Relaxed point defects in KBa3Ga5Se10Cl2 (P1)

Each is one defect in a periodic cell, named by the atoms that it adds and removes. Nearby atoms may have rearranged, and its site needn't be the most stable one. Unless it was free, the lattice is the bulk crystal's, which may come from another functional.

Cl in place of one Ba atom (Ba8Cl7Ga15K3Se30, charge -1), relaxed in r2SCAN+rVV10:
63
Lattice="-4.382 -4.3393 7.8248 -8.6076 8.6364 0.0441 -12.8261 -4.2809 -7.7283" pbc="T T T"
Cl -14.026 -2.185 -5.575
Se -18.938 4.969 -5.552
Se -17.551 -0.643 -5.53
Ga -16.652 1.271 -4.378
Ga -19.923 3.1 -4.4
Ba -16.125 -3.341 -3.549
Ba -20.411 -0.86 -3.482
Ba -16.039 4.989 -3.297
Ba -12.066 -1.295 -3.193
Se -13.041 -4.65 -3.046
Se -9.782 1.45 -2.952
Se -15.047 0.231 -2.948
Se -18.315 2.146 -2.926
Se -12.884 3.762 -2.756
Cl -9.617 -2.308 -1.789
Cl -18.306 -2.215 -1.686
Ga -22.504 2.147 -1.708
Ga -14.039 1.978 -1.622
Se -15.804 -5.453 -0.703
Se -5.286 -2.389 -0.671
Se -7.35 3.155 -0.747
Se -22.446 -2.286 -0.617
Se -3.624 1.035 -0.58
Se -20.681 1.079 -0.592
Se -14.231 -1.989 -0.545
Se -15.886 2.978 -0.495
Se -12.176 1.032 -0.446
K -17.252 -8.505 0.082
Ba -19.445 -4.475 0.087
K -8.686 -0.068 0.063
Ba -10.874 4.153 0.111
Cl -11.339 -4.237 0.329
K -17.296 0.068 0.268
Ga -14.832 -3.853 0.736
Ga -6.295 4.728 0.7
Ga -4.65 -0.62 0.811
Ga -21.75 -0.497 0.822
Ga -14.909 4.666 0.86
Ga -13.222 -0.51 1.047
Se -12.793 -4.834 1.821
Se -8.116 5.721 1.884
Se -8.174 -3.059 1.975
Se -19.903 -1.519 2.013
Se -2.769 -1.521 2.012
Se -16.669 -3.309 2.154
Cl -9.662 2.173 2.24
Se -11.324 -1.26 2.28
Se -6.221 0.429 2.292
Se -13.297 3.627 2.364
Se -14.814 0.384 2.602
Cl -18.43 1.905 2.57
Ga -7.149 -1.475 3.423
Ga -12.24 -3.056 3.495
Ga -12.405 5.533 3.533
Ga -15.713 -1.61 3.575
Ba -16.301 3.207 4.292
Ba -11.706 1.199 4.411
Se -10.71 -4.169 4.914
Se -5.511 -2.328 4.949
Se -8.708 -0.44 4.932
Se -10.725 4.549 4.903
Ga -9.828 -2.274 6.05
Cl -14.102 2.06 6.154

Cl in place of one Ba atom (Ba8Cl7Ga15K3Se30, charge -3), loosely relaxed in r2SCAN+rVV10:
63
Lattice="-4.382 -4.3393 7.8248 -8.6076 8.6364 0.0441 -12.8261 -4.2809 -7.7283" pbc="T T T"
K -21.383 4.306 -7.634
Se -15.522 2.899 -5.566
Cl -13.921 -2.218 -5.487
Se -17.405 -0.684 -5.453
Se -18.993 4.732 -5.319
Ga -19.944 2.789 -4.296
Ga -16.596 1.223 -4.23
Ba -15.968 5.446 -3.469
Ba -11.899 -0.98 -3.401
Ba -15.908 -3.328 -3.326
Se -12.927 -4.843 -2.876
Se -9.845 1.905 -2.889
Se -14.988 0.219 -2.782
Se -18.398 1.803 -2.778
Se -12.997 3.841 -2.829
Cl -18.36 -2.331 -1.726
Cl -9.687 -2.286 -1.724
Ga -22.693 1.976 -1.695
Ga -14.064 2.066 -1.536
Se -13.935 -2.326 -0.71
Se -5.353 -2.163 -0.726
Se -15.973 3.241 -0.665
Se -15.935 -5.615 -0.596
Se -3.556 1.057 -0.624
Se -7.22 2.983 -0.614
Se -22.4 -2.344 -0.503
Se -20.849 1.017 -0.459
Se -12.236 1.108 -0.299
K -17.353 0.021 -0.05
Ba -10.729 4.096 -0.088
Ba -11.071 -4.45 0.018
Ba -19.43 -4.555 0.1
K -8.473 -0.054 0.068
Ga -14.86 -3.897 0.715
Ga -4.534 -0.55 0.84
Ga -6.204 4.6 0.761
Ga -14.887 4.832 0.759
Ga -21.79 -0.626 1.01
Se -8.167 -2.977 1.924
Se -11.357 -1.676 1.918
Ga -12.783 0.221 1.93
Cl -9.55 2.134 1.917
Se -8.098 5.5 1.929
Se -16.785 -3.113 1.974
Se -2.691 -1.49 2.069
Se -13.298 3.696 2.105
Se -15.135 0.468 2.2
Cl -18.405 2.135 2.176
Se -13.38 -5.021 2.336
Se -6.075 0.432 2.395
Ga -15.806 -1.443 3.431
Ga -12.401 5.47 3.439
Ga -12.443 -3.075 3.466
Ga -7.087 -1.458 3.456
Cl -12.074 1.075 3.849
Ba -16.118 3.197 4.147
Ba -7.835 3.032 4.206
Se -10.743 -4.104 4.805
Se -5.536 -2.547 4.903
Se -8.673 -0.423 4.88
Se -10.8 4.417 4.866
Ga -9.782 -2.24 6
Cl -14.273 2.175 6.233

Cl in place of one Ba atom (Ba8Cl7Ga15K3Se30, charge +2, atomic moments summing to 0.7 μB), loosely relaxed in r2SCAN+rVV10:
63
Lattice="-4.382 -4.3393 7.8248 -8.6076 8.6364 0.0441 -12.8261 -4.2809 -7.7283" pbc="T T T"
Se -10.84 -3.846 -5.473
Cl -14.16 -2.157 -5.515
Se -17.676 -0.456 -5.318
Se -15.673 3.217 -5.338
Ga -20.331 2.841 -4.473
Ga -16.614 1.392 -4.203
Ba -11.979 -1.202 -3.473
Ba -16.23 -3.02 -3.366
Se -9.622 1.282 -3.374
Se -13.422 -4.849 -3.104
Se -18.723 1.8 -2.856
Ba -15.76 5.5 -2.94
Se -15.085 0.287 -2.8
Se -12.649 3.821 -2.826
Cl -18.666 3.78 -1.869
Cl -9.635 -1.976 -1.743
Ga -13.837 2.048 -1.677
Ga -14.3 -6.464 -1.515
Cl -18.478 -2.002 -1.539
Se -7.303 3.198 -0.765
Se -13.921 -2.329 -0.692
Se -12.008 0.912 -0.663
Se -16.205 -5.355 -0.649
Se -3.603 1.196 -0.459
Se -15.622 3.08 -0.517
Se -22.271 -2.127 -0.411
Se -13.483 6.331 -0.432
K -0.309 0.09 -0.087
Ba -10.829 4.069 0.029
K -8.516 0.075 0.073
Ba -19.518 -4.369 0.203
K -17.242 0.197 0.299
Se -21.187 1.884 0.279
Ga -15.025 -3.853 0.74
Ga -6.295 4.814 0.702
Ga -13.048 -0.673 0.802
Ga -14.7 4.74 0.918
Ga -4.512 -0.445 0.989
Ga -21.945 -0.36 1.218
Se -8.057 -2.999 1.856
Se -8.294 5.415 1.86
Se -16.841 -3.017 2.02
Se -11.123 -1.49 1.958
Se -13.339 -5.169 2.101
Cl -9.838 1.99 2.149
Se -2.65 -1.402 2.279
Se -14.606 0.37 2.324
Se -6.171 0.5 2.402
Se -13.118 3.63 2.384
Cl -18.386 2.034 2.498
Ga -11.976 -3.261 3.173
Ga -15.562 -1.531 3.4
Ga -7.104 -1.481 3.415
Ga -12.355 5.522 3.653
Ba -7.824 2.947 4.138
Ba -11.817 0.885 4.242
Ba -16.115 3.21 4.15
Se -10.544 -4.166 4.837
Se -8.686 -0.434 4.915
Se -5.588 -2.473 4.968
Se -10.734 4.48 5.111
Ga -9.793 -2.254 6.066
Cl -14.031 1.953 6.067

Cl in place of one Ba atom (Ba8Cl7Ga15K3Se30, charge -2, atomic moments summing to 0.6 μB), relaxed in r2SCAN+rVV10:
63
Lattice="-4.382 -4.3393 7.8248 -8.6076 8.6364 0.0441 -12.8261 -4.2809 -7.7283" pbc="T T T"
Cl -13.916 -2.212 -5.538
Se -15.511 2.847 -5.538
Se -17.425 -0.699 -5.438
Se -18.99 4.737 -5.336
Ga -19.95 2.817 -4.294
Ga -16.597 1.177 -4.19
Ba -16.008 -3.379 -3.509
Ba -11.863 -1.008 -3.474
Ba -15.989 5.38 -3.436
Se -12.946 -4.81 -2.876
Se -9.872 1.887 -2.868
Se -18.406 1.821 -2.765
Se -13.023 3.791 -2.814
Se -14.997 0.145 -2.72
Cl -18.323 -2.336 -1.754
Cl -9.703 -2.293 -1.709
Ga -22.672 1.993 -1.698
Ga -14.077 2.026 -1.514
Se -5.385 -2.18 -0.755
Se -15.888 -5.477 -0.657
Se -3.56 1.069 -0.664
Se -7.231 2.996 -0.604
Se -15.986 3.2 -0.629
Se -22.407 -2.354 -0.489
Se -20.851 0.988 -0.455
Se -13.535 -2.363 -0.436
Se -12.223 1.146 -0.263
Ba -10.751 4.149 -0.071
Ba -10.907 -4.598 -0.01
K -17.417 0.008 -0.006
K -8.492 -0.028 0.032
Ba -19.459 -4.526 0.086
K -25.724 -0.004 0.123
Ga -14.788 -3.935 0.799
Ga -4.553 -0.55 0.778
Ga -6.225 4.607 0.784
Ga -14.906 4.826 0.762
Ga -21.776 -0.658 1.032
Se -11.638 -1.727 1.751
Se -16.74 -3.079 1.933
Se -8.184 -2.951 1.921
Cl -9.548 2.161 1.892
Se -2.701 -1.517 1.983
Ga -12.85 0.367 1.954
Se -8.11 5.511 1.958
Se -13.322 3.715 2.145
Se -15.19 0.52 2.243
Cl -18.401 2.093 2.248
Se -6.09 0.437 2.336
Se -13.331 -5.102 2.358
Ga -15.809 -1.432 3.448
Ga -7.089 -1.433 3.446
Ga -12.389 5.495 3.442
Ga -12.504 -3.126 3.485
Cl -11.997 0.998 3.864
Ba -7.84 3.019 4.202
Ba -16.143 3.253 4.197
Se -10.728 -4.038 4.771
Se -5.5 -2.452 4.901
Se -8.677 -0.387 4.855
Se -10.804 4.437 4.881
Ga -9.792 -2.187 5.997
Cl -14.249 2.183 6.2

Cl in place of one Ga atom (Ba9Cl7Ga14K3Se30, charge +2), loosely relaxed in r2SCAN+rVV10:
63
Lattice="-4.382 -4.3393 7.8248 -8.6076 8.6364 0.0441 -12.8261 -4.2809 -7.7283" pbc="T T T"
Se -15.597 2.549 -5.845
Se -17.474 -0.817 -5.72
Se -19.049 4.551 -5.745
Cl -13.701 -2.158 -5.543
Ga -19.971 2.819 -4.39
Ga -16.637 1.045 -4.297
Ba -20.457 -1.151 -3.526
Ba -16.221 5.039 -3.525
Ba -15.698 -3.062 -3.376
Ba -11.754 -0.756 -3.431
Se -14.971 0.194 -2.86
Se -18.339 1.893 -2.922
Se -9.847 2.077 -2.93
Se -13.077 3.946 -2.916
Se -12.861 -4.833 -2.842
Se -17.298 -5.689 -2.248
Cl -9.706 -2.288 -1.768
Ga -22.385 1.86 -1.759
Cl -18.228 -2.223 -1.68
Ga -14.086 2.124 -1.678
Se -3.503 1.139 -0.831
Se -13.782 -2.345 -0.667
Se -20.639 0.74 -0.599
Se -15.887 3.196 -0.56
Se -5.472 -2.12 -0.473
Se -12.244 1.106 -0.531
Se -7.494 2.789 -0.505
Se -15.652 -5.949 -0.422
K -0.268 -0.09 -0.048
K -17.273 0.107 0.015
Ba -10.759 -4.521 0.147
Ba -19.196 -4.513 0.171
Ba -11.107 4.199 0.184
K -8.485 -0.312 0.44
Ga -14.86 -3.859 0.79
Ga -21.76 -0.832 0.765
Ga -4.444 -0.397 0.797
Ga -6.525 4.424 0.83
Ga -13.275 -0.546 0.856
Ga -15.137 4.893 1.015
Se -16.754 -2.94 1.876
Se -8.506 -3.217 2.045
Se -2.63 -1.35 2.046
Se -8.278 5.497 1.964
Se -11.434 -1.45 2.089
Se -14.918 0.567 2.212
Cl -9.833 2.047 2.205
Se -13.373 -5.038 2.261
Cl -18.612 1.869 2.27
Se -5.661 0.947 2.546
Se -13.505 3.97 2.637
Ga -15.809 -1.295 3.41
Cl -6.467 -1.119 3.414
Ga -12.509 -3.08 3.464
Ga -12.287 5.777 3.624
Ba -12.088 1.066 4.129
Ba -16.55 3.098 4.213
Se -10.704 4.435 4.799
Se -10.842 -4.044 4.858
Se -8.886 0.171 5.574
Ga -9.943 -2.244 6.149
Cl -14.302 1.935 6.075
Se -10.142 1.69 6.983

Cl in place of one Ga atom (Ba9Cl7Ga14K3Se30, charge +4), loosely relaxed in r2SCAN+rVV10:
63
Lattice="-4.382 -4.3393 7.8248 -8.6076 8.6364 0.0441 -12.8261 -4.2809 -7.7283" pbc="T T T"
Se -19.11 4.821 -6.189
Cl -14.005 -2.19 -5.62
Se -17.48 -0.53 -5.525
Ga -19.931 3.168 -4.467
Ga -16.59 1.351 -4.341
Ba -16.139 -3.232 -3.555
Ba -20.352 -0.719 -3.628
Ba -16.056 5.179 -3.447
Ba -12.11 -1.352 -3.343
Se -12.988 -4.629 -3.021
Se -18.258 2.407 -2.989
Se -15.06 0.245 -2.823
Se -12.952 3.92 -2.717
Se -6.533 -0.294 -2.307
Se -10.575 1.236 -2.028
Ga -14.044 -6.475 -1.816
Cl -9.715 -2.406 -1.663
Cl -18.293 -2.046 -1.719
Ga -14.082 2.082 -1.676
Se -22.083 -2.488 -0.852
Se -5.223 -1.804 -0.925
Se -15.899 -5.296 -0.817
Se -20.72 1.111 -0.759
Se -7.367 3.212 -0.748
Se -3.569 1.396 -0.604
Se -15.918 3.178 -0.621
Se -12.245 1.215 -0.236
Se -13.364 -2.566 -0.126
Ba -10.75 -4.659 0.121
Ba -10.607 4.151 0.122
Ba -19.209 -4.265 0.243
K -8.762 -0.029 0.226
K -16.953 -0.065 0.349
Ga -21.546 -0.658 0.601
Ga -6.131 4.786 0.602
Ga -14.92 4.915 0.602
Ga -4.515 -0.24 0.855
Ga -14.849 -4.15 1.005
Ga -12.842 -0.986 1.54
Se -7.984 5.929 1.632
Se -8.167 -2.875 1.701
Se -2.717 -1.375 1.895
Se -13.308 3.888 2.035
Se -19.804 -1.408 2.066
Se -16.657 -3.127 2.182
Se -6.253 0.658 2.217
Cl -9.7 2.122 2.313
Se -13.916 -6.085 2.357
Cl -18.308 2.096 2.38
Se -14.474 0.171 2.823
Se -11.116 -1.871 3.214
Ga -7.108 -1.338 3.183
Cl -13.283 -3.495 3.354
Ga -12.466 5.714 3.368
Ga -15.729 -1.675 3.853
Ba -16.232 3.485 4.164
Se -9.221 -0.77 4.346
Ba -11.763 1.37 4.521
Se -10.83 4.643 4.742
Se -5.605 -2.167 4.799
Ga -9.965 -2.385 6.141
Cl -14.276 2.137 6.055
K -4.722 -4.052 7.533

Cl in place of one Ga atom (Ba9Cl7Ga14K3Se30, charge -2), loosely relaxed in r2SCAN+rVV10:
63
Lattice="-4.382 -4.3393 7.8248 -8.6076 8.6364 0.0441 -12.8261 -4.2809 -7.7283" pbc="T T T"
K -12.813 -4.268 -7.678
Se -15.569 2.913 -5.603
Cl -13.987 -2.134 -5.528
Se -17.57 -0.578 -5.435
Se -19.049 4.822 -5.325
Ga -16.657 1.288 -4.232
Ga -19.99 2.931 -4.209
Ba -16.032 -3.302 -3.479
Ba -20.478 -1.103 -3.471
Ba -11.876 -0.966 -3.518
Ba -16.002 5.434 -3.423
Se -6.512 -0.129 -2.898
Se -15.026 0.206 -2.856
Se -9.818 1.831 -2.867
Se -12.968 3.856 -2.879
Se -12.988 -4.732 -2.777
Se -18.395 1.955 -2.733
Cl -9.767 -2.261 -1.695
Ga -14.043 2.048 -1.675
Cl -18.263 -2.269 -1.631
Ga -22.689 2.042 -1.625
Cl -5.279 2.132 -0.75
Se -7.472 3.389 -0.771
Se -15.968 -5.489 -0.666
Se -13.875 -2.288 -0.608
Se -3.25 0.782 -0.638
Se -15.896 3.162 -0.616
Se -13.697 6.235 -0.596
Se -22.49 -2.252 -0.472
Se -12.217 1.024 -0.492
Se -20.837 1.072 -0.451
Ba -19.744 -4.581 -0.1
K -8.424 0.155 -0.099
Ba -10.863 4.166 -0.021
Ba -10.857 -4.475 0.131
K -17.16 0.013 0.094
Ga -14.923 -3.92 0.788
Ga -4.404 -0.67 0.846
Ga -14.851 4.731 0.84
Ga -6.381 4.762 0.812
Ga -13.187 -0.625 0.965
Ga -21.822 -0.53 1.027
Se -8.126 -2.894 1.88
Se -16.805 -3.009 1.951
Cl -9.763 2.178 2.089
Se -8.202 5.647 2.05
Se -13.369 -5.018 2.234
Se -11.339 -1.556 2.191
Se -2.63 -1.568 2.168
Se -5.995 0.491 2.173
Cl -18.289 2.048 2.175
Se -13.295 3.613 2.308
Se -14.773 0.435 2.415
Ga -7.157 -1.213 3.377
Ga -15.743 -1.476 3.468
Ga -12.427 5.484 3.536
Ga -12.358 -3.266 3.592
Ba -11.686 0.994 4.304
Ba -16.351 3.426 4.282
Se -5.602 -2.336 4.836
Se -8.563 0.017 4.771
Se -10.821 4.437 4.965
Cl -14.097 2.087 6.013

Cl in place of one Ga atom (Ba9Cl7Ga14K3Se30, charge -4), loosely relaxed in r2SCAN+rVV10:
63
Lattice="-4.382 -4.3393 7.8248 -8.6076 8.6364 0.0441 -12.8261 -4.2809 -7.7283" pbc="T T T"
Se -15.591 2.941 -5.468
Cl -13.968 -2.198 -5.365
Se -19.077 4.749 -5.272
Se -17.55 -0.565 -5.209
Ga -20.009 2.813 -4.186
Ga -16.673 1.3 -4.088
Ba -16.142 -3.398 -3.515
Ba -11.909 -0.987 -3.489
Ba -20.504 -1.138 -3.422
Ba -15.932 5.53 -3.357
Se -9.925 1.71 -2.973
Se -12.962 3.837 -2.894
Se -13.047 -4.836 -2.773
Se -6.519 0.023 -2.8
Se -15.022 0.222 -2.727
Se -18.389 2.059 -2.589
Cl -9.768 -2.227 -1.68
Cl -18.275 -2.321 -1.574
Ga -22.699 1.949 -1.588
Ga -14.005 2.068 -1.63
Se -8.09 3.582 -0.863
Se -5.076 -2.31 -0.714
Se -2.682 0.636 -0.661
Se -15.968 -5.625 -0.578
Se -13.858 -2.382 -0.627
Se -15.855 3.23 -0.597
Se -22.45 -2.361 -0.453
Cl -5.111 2.654 -0.465
Se -20.862 0.956 -0.403
Se -12.189 1.026 -0.446
K -8.493 0.401 -0.123
Ba -19.672 -4.762 -0.019
Ba -10.986 4.328 0.041
K -8.381 8.215 0.035
Ba -10.867 -4.514 0.058
K -17.284 0.045 0.097
Ga -4.205 -0.515 0.649
Ga -6.36 4.382 0.555
Ga -14.919 -3.999 0.797
Ga -14.834 4.862 0.808
Ga -13.21 -0.67 0.919
Ga -21.864 -0.651 1.093
Se -8.125 -2.742 1.773
Se -16.834 -3.074 1.902
Se -5.916 0.587 1.943
Se -2.599 -1.615 2.118
Se -8.061 5.493 2.056
Se -13.321 -5.085 2.215
Se -11.371 -1.597 2.162
Cl -18.253 2.16 2.228
Cl -9.878 2.234 2.162
Se -14.824 0.385 2.315
Se -13.42 3.673 2.351
Ga -7.071 -1.059 3.202
Ga -15.794 -1.504 3.404
Ga -12.405 5.505 3.525
Ga -12.384 -3.287 3.576
Ba -7.749 -4.84 4.304
Ba -11.725 0.901 4.328
Se -5.497 -2.053 4.731
Se -8.513 0.005 4.671
Se -10.871 4.38 4.985
Cl -14.254 2.015 5.696

Cl in place of one Ga atom (Ba9Cl7Ga14K3Se30, charge +3, atomic moments summing to 0.6 μB), loosely relaxed in r2SCAN+rVV10:
63
Lattice="-4.382 -4.3393 7.8248 -8.6076 8.6364 0.0441 -12.8261 -4.2809 -7.7283" pbc="T T T"
Se -15.628 2.522 -5.841
Se -17.474 -0.846 -5.726
Se -19.061 4.561 -5.737
Cl -13.704 -2.167 -5.509
Ga -19.973 2.813 -4.392
Ga -16.664 1.049 -4.268
Ba -16.22 5.087 -3.594
Ba -20.462 -1.129 -3.478
Ba -15.724 -3.071 -3.383
Ba -11.769 -0.762 -3.424
Se -18.366 1.889 -2.894
Se -9.825 2.049 -2.92
Se -13.073 3.951 -2.905
Se -12.875 -4.852 -2.841
Se -14.995 0.223 -2.826
Se -17.342 -5.77 -2.24
Cl -9.69 -2.285 -1.773
Ga -22.409 1.845 -1.757
Cl -18.217 -2.22 -1.678
Ga -14.121 2.158 -1.653
Se -3.475 1.127 -0.851
Se -13.812 -2.352 -0.677
Se -20.668 0.758 -0.555
Se -7.476 2.791 -0.562
Se -5.598 -2.034 -0.483
Se -12.28 1.123 -0.524
Se -15.955 3.245 -0.548
Se -15.702 -5.939 -0.449
K -0.275 -0.103 -0.025
Ba -10.844 -4.478 0.073
K -17.298 0.11 0.053
Ba -19.176 -4.526 0.186
Ba -11.006 4.132 0.23
K -8.551 -0.234 0.353
Ga -14.887 -3.856 0.793
Ga -21.79 -0.849 0.771
Ga -13.29 -0.553 0.845
Ga -4.456 -0.374 0.78
Ga -6.532 4.402 0.824
Ga -15.032 4.859 0.976
Se -16.768 -2.945 1.907
Se -11.42 -1.482 2.02
Se -2.662 -1.371 2.02
Se -8.275 5.469 1.976
Se -13.38 -5.048 2.239
Se -8.308 -3.082 2.216
Se -14.901 0.555 2.239
Cl -9.8 2.003 2.235
Cl -18.552 2.035 2.258
Se -5.687 1.013 2.482
Se -13.475 3.943 2.621
Cl -6.562 -1.129 3.322
Ga -12.521 -3.081 3.421
Ga -15.796 -1.312 3.429
Ga -12.267 5.753 3.627
Ba -12.053 0.973 4.136
Ba -16.472 3.012 4.343
Se -10.75 -3.968 4.736
Se -10.704 4.402 4.811
Se -8.859 0.169 5.584
Ga -9.895 -2.214 6.12
Cl -14.22 1.87 6.115
Se -10.121 1.661 6.987

Cl in place of one Ga atom (Ba9Cl7Ga14K3Se30, charge +1, atomic moments summing to 0.6 μB), loosely relaxed in r2SCAN+rVV10:
63
Lattice="-4.382 -4.3393 7.8248 -8.6076 8.6364 0.0441 -12.8261 -4.2809 -7.7283" pbc="T T T"
Cl -13.833 -2.053 -5.665
Se -17.54 -0.789 -5.694
Se -15.643 2.645 -5.747
Se -19.046 4.683 -5.516
Ga -19.977 2.819 -4.362
Ga -16.683 1.083 -4.281
Ba -20.527 -1.147 -3.512
Ba -11.799 -0.83 -3.488
Ba -15.711 -3.019 -3.438
Ba -16.202 5.107 -3.44
Se -15.001 0.219 -2.853
Se -18.397 1.845 -2.858
Se -9.881 1.989 -2.911
Se -13.049 3.925 -2.868
Se -12.89 -4.819 -2.838
Se -17.295 -5.69 -2.175
Cl -9.757 -2.264 -1.72
Cl -18.242 -2.169 -1.74
Ga -22.412 1.888 -1.717
Ga -14.096 2.117 -1.643
Se -3.468 1.071 -0.886
Se -13.862 -2.335 -0.656
Se -7.391 2.912 -0.66
Se -5.462 -2.157 -0.455
Se -20.677 0.856 -0.487
Se -12.258 1.072 -0.517
Se -15.899 3.192 -0.516
Se -15.684 -5.942 -0.381
Ba -19.502 -4.404 -0.005
K -17.272 0.09 0.056
K -8.772 8.503 0.052
Ba -10.78 -4.525 0.164
Ba -11.097 4.187 0.222
K -8.464 -0.246 0.417
Ga -6.409 4.582 0.657
Ga -14.91 -3.86 0.807
Ga -4.388 -0.406 0.758
Ga -21.848 -0.727 0.862
Ga -13.292 -0.561 0.887
Ga -15.119 4.881 1.07
Se -16.815 -2.953 1.891
Se -8.205 5.496 1.917
Se -8.506 -3.203 2.084
Se -11.447 -1.484 2.094
Se -2.608 -1.364 2.052
Se -13.389 -5.034 2.248
Cl -9.863 2.054 2.202
Se -14.891 0.549 2.289
Cl -18.6 1.867 2.292
Se -5.622 0.951 2.482
Se -13.49 3.962 2.682
Cl -6.197 -1.241 3.229
Ga -15.818 -1.339 3.426
Ga -12.519 -3.114 3.477
Ga -3.692 -2.827 3.615
Ba -11.981 0.957 4.285
Ba -16.533 3.092 4.253
Se -10.709 4.455 4.826
Se -10.932 -4.167 4.9
Se -8.873 -0.331 4.949
Ga -9.865 -2.294 5.963
Cl -14.278 1.916 6.104
Se -9.781 1.849 7.024

Cl in place of one Ga atom (Ba9Cl7Ga14K3Se30, charge -1, atomic moments summing to 0.7 μB), relaxed in r2SCAN+rVV10:
63
Lattice="-4.382 -4.3393 7.8248 -8.6076 8.6364 0.0441 -12.8261 -4.2809 -7.7283" pbc="T T T"
K -12.808 -4.262 -7.678
Cl -14.029 -2.171 -5.568
Se -17.556 -0.629 -5.564
Se -15.552 2.876 -5.634
Se -19.021 4.824 -5.334
Ga -16.646 1.213 -4.303
Ga -19.968 2.918 -4.24
Ba -16.032 -3.37 -3.475
Ba -20.432 -1.117 -3.502
Ba -11.92 -1.042 -3.509
Ba -16.066 5.259 -3.378
Se -15.037 0.162 -2.866
Se -12.944 -4.707 -2.795
Se -9.893 1.775 -2.812
Se -18.356 1.929 -2.795
Se -13.007 3.837 -2.844
Cl -9.735 -2.231 -1.673
Ga -14.097 2.016 -1.667
Cl -18.211 -2.231 -1.643
Ga -22.62 2.061 -1.63
Cl -5.542 1.926 -0.951
Se -3.385 0.826 -0.755
Se -7.596 3.436 -0.818
Se -5.185 -2.352 -0.672
Se -15.885 -5.515 -0.599
Se -13.831 -2.297 -0.553
Se -15.931 3.136 -0.556
Se -22.488 -2.222 -0.514
Se -12.26 1.044 -0.468
Se -20.783 1.079 -0.447
Ba -19.604 -4.537 -0.076
K -8.469 0.151 -0.01
Ba -10.868 4.177 -0.002
Ba -10.842 -4.456 0.142
K -17.237 0.04 0.164
Ga -6.378 4.759 0.735
Ga -14.87 -3.923 0.844
Ga -4.426 -0.641 0.813
Ga -14.868 4.754 0.843
Ga -13.21 -0.587 0.999
Ga -21.802 -0.529 1.007
Se -8.125 -2.899 1.941
Se -16.786 -3.052 1.978
Se -8.18 5.641 2.016
Se -2.616 -1.553 2.072
Cl -9.743 2.171 2.098
Se -11.341 -1.466 2.241
Se -5.997 0.486 2.199
Se -13.289 -5.019 2.314
Cl -18.375 2.095 2.326
Se -13.285 3.651 2.306
Se -14.806 0.428 2.472
Ga -7.133 -1.222 3.43
Ga -15.789 -1.488 3.504
Ga -12.375 5.523 3.512
Ga -12.462 -3.108 3.572
Ba -16.204 3.362 4.237
Ba -11.63 1.104 4.349
Se -10.876 -4.402 4.773
Se -5.504 -2.284 4.863
Se -8.527 -0.015 4.856
Se -10.751 4.484 4.921
Cl -14.069 2.103 6.055

Cl in place of one Ga atom (Ba9Cl7Ga14K3Se30, charge -3, atomic moments summing to 0.7 μB), loosely relaxed in r2SCAN+rVV10:
63
Lattice="-4.382 -4.3393 7.8248 -8.6076 8.6364 0.0441 -12.8261 -4.2809 -7.7283" pbc="T T T"
K -21.304 4.226 -7.593
Cl -13.992 -2.183 -5.451
Se -15.588 2.92 -5.53
Se -17.57 -0.577 -5.384
Se -19.025 4.796 -5.259
Ga -16.681 1.277 -4.179
Ga -19.998 2.893 -4.176
Ba -16.115 -3.413 -3.522
Ba -20.484 -1.067 -3.467
Ba -11.911 -0.976 -3.494
Ba -15.97 5.491 -3.381
Se -9.865 1.78 -2.89
Se -12.986 3.834 -2.881
Se -13.023 -4.762 -2.764
Se -6.495 -0.063 -2.845
Se -15.047 0.188 -2.806
Se -18.408 1.957 -2.663
Cl -9.776 -2.244 -1.68
Ga -14.052 2.039 -1.662
Cl -18.272 -2.298 -1.632
Ga -22.702 2.013 -1.601
Se -7.791 3.485 -0.786
Se -2.903 0.637 -0.665
Cl -5.097 2.348 -0.721
Se -13.707 6.249 -0.651
Se -15.973 -5.54 -0.615
Se -13.868 -2.316 -0.588
Se -15.892 3.183 -0.603
Se -22.46 -2.314 -0.459
Se -12.222 1.034 -0.468
Se -20.859 1.029 -0.423
Ba -19.764 -4.687 -0.13
K -8.464 0.275 -0.116
Ba -10.884 4.233 -0.015
Ba -10.866 -4.485 0.117
K -17.205 0.002 0.102
Ga -4.321 -0.614 0.713
Ga -6.395 4.611 0.728
Ga -14.918 -3.95 0.808
Ga -14.848 4.779 0.827
Ga -13.195 -0.629 0.971
Ga -21.838 -0.585 1.061
Se -8.133 -2.838 1.835
Se -16.819 -3.04 1.94
Se -5.956 0.54 2.007
Se -2.626 -1.624 2.109
Cl -9.841 2.233 2.132
Se -8.15 5.629 2.057
Se -13.343 -5.031 2.249
Se -11.352 -1.556 2.205
Cl -18.281 2.086 2.199
Se -13.354 3.621 2.326
Se -14.8 0.41 2.408
Ga -7.104 -1.131 3.256
Ga -15.773 -1.5 3.46
Ga -12.421 5.48 3.516
Ga -12.357 -3.262 3.615
Ba -16.339 3.554 4.295
Ba -11.685 0.958 4.356
Se -8.505 0.077 4.66
Se -5.538 -2.158 4.766
Se -10.854 4.424 4.986
Cl -14.123 2.087 5.906
